Relaxed structures: InAs0.75P0.25/GaSb on GaSb(001)

Each layer is strained to the substrate's lattice, and an alloy is one quasirandom cell.

A superlattice of the two layers (As18Ga24In24P6Sb24), relaxed in r2SCAN:
96
Lattice="8.6394 0 0 0 8.6394 0 0 0 36.1793" pbc="T T T"
In 4.312 0.001 0.709
In 0.007 8.624 0.73
In 4.362 4.321 0.752
In 8.594 4.336 0.773
As 2.168 4.332 2.236
P 6.468 4.332 2.225
As 2.17 8.628 2.244
As 6.47 8.629 2.217
In 2.163 2.165 3.738
In 6.474 2.201 3.667
In 6.435 6.441 3.708
In 2.209 6.475 3.779
As 4.344 2.165 5.212
As 8.614 2.166 5.204
P 4.347 6.472 5.213
As 8.617 6.474 5.2
In 8.59 4.323 6.716
In 4.367 4.36 6.685
In 4.372 8.596 6.675
In 8.586 8.636 6.706
As 2.166 4.325 8.152
P 6.471 4.326 8.161
As 2.167 8.633 8.153
P 6.471 8.633 8.159
In 6.473 2.159 9.572
In 6.479 6.48 9.582
In 2.164 2.165 9.659
In 2.159 6.473 9.669
As 4.347 2.168 11.13
As 8.611 2.168 11.133
As 4.347 6.471 11.132
As 8.611 6.471 11.132
In 4.337 0.001 12.623
In 8.622 8.633 12.633
In 4.375 4.319 12.657
In 8.581 4.326 12.667
As 2.165 4.328 14.113
P 6.472 4.327 14.145
As 2.166 8.63 14.12
As 6.474 8.631 14.156
In 2.164 2.163 15.612
In 6.475 2.206 15.597
In 6.439 6.434 15.629
In 2.203 6.475 15.646
As 4.323 2.167 17.131
As 8.635 2.168 17.125
P 4.325 6.47 17.116
As 8.636 6.47 17.12
Ga 0.002 4.323 18.438
Ga 4.318 4.38 18.395
Ga 4.328 8.577 18.38
Ga 8.631 8.635 18.42
Sb 2.171 4.331 19.938
Sb 6.469 4.331 19.935
Sb 2.17 8.627 19.916
Sb 6.469 8.627 19.932
Ga 2.177 2.154 21.435
Ga 6.464 2.159 21.44
Ga 2.161 6.485 21.462
Ga 6.479 6.479 21.467
Sb 0.002 2.158 22.955
Sb 4.319 2.158 22.985
Sb 0.002 6.482 22.986
Sb 4.319 6.481 22.99
Ga 0.001 0.007 24.501
Ga 4.32 0.001 24.513
Ga 0.001 4.312 24.497
Ga 4.319 4.319 24.51
Sb 2.158 0.003 26.031
Sb 6.483 0.003 26.03
Sb 2.158 4.317 26.03
Sb 6.483 4.318 26.03
Ga 2.16 2.16 27.558
Ga 6.481 2.159 27.559
Ga 2.159 6.48 27.554
Ga 6.482 6.481 27.555
Sb 0.002 2.158 29.081
Sb 4.32 2.158 29.081
Sb 0.002 6.482 29.081
Sb 4.32 6.481 29.08
Ga 0.004 0 30.61
Ga 4.316 0.002 30.612
Ga 4.322 4.318 30.604
Ga 8.638 4.32 30.602
Sb 2.158 0.002 32.146
Sb 6.482 0.003 32.128
Sb 2.158 4.318 32.12
Sb 6.482 4.318 32.126
Ga 6.48 6.481 33.648
Ga 2.151 2.175 33.668
Ga 6.488 2.16 33.659
Ga 2.16 6.465 33.658
Sb 4.324 2.174 35.162
Sb 8.635 2.173 35.192
Sb 4.324 6.468 35.16
Sb 8.635 6.467 35.162
